Relaxed crystal structures

CsLiSO4 (P4/nbm), relaxed in r2SCAN:
{"group": "P4/nbm", "origin": 1, "cell": {"a": 7.237, "c": 4.806}, "sites": [["Cs", "2b", 0, 0, 0.5], ["S", "2c", 0, 0.5, 0], ["Li", "2d", 0, 0.5, 0.5], ["O", "8m", 0.116, 0.616, 0.1865]]}

LiS·H2O (Immm), relaxed in r2SCAN:
{"group": "Immm", "cell": {"a": 5.824, "b": 7.831, "c": 6.972}, "sites": [["S", "4e", 0.1825, 0, 0], ["Li", "4i", 0, 0, 0.3052], ["O", "4h", 0, 0.1801, 0.5], ["H", "8n", 0.3683, 0.2394, 0]]}

LiS·H2O (C2/m), relaxed in r2SCAN:
{"group": "C2/m", "cell": {"a": 7.915, "b": 7.87, "c": 5.639, "beta": 121.74}, "sites": [["Li", "4i", 0.199, 0, 0.1603], ["O", "4g", 0, 0.1806, 0], ["H", "8j", 0.0142, 0.2612, 0.145], ["S", "4i", 0.4507, 0, 0.643]]}
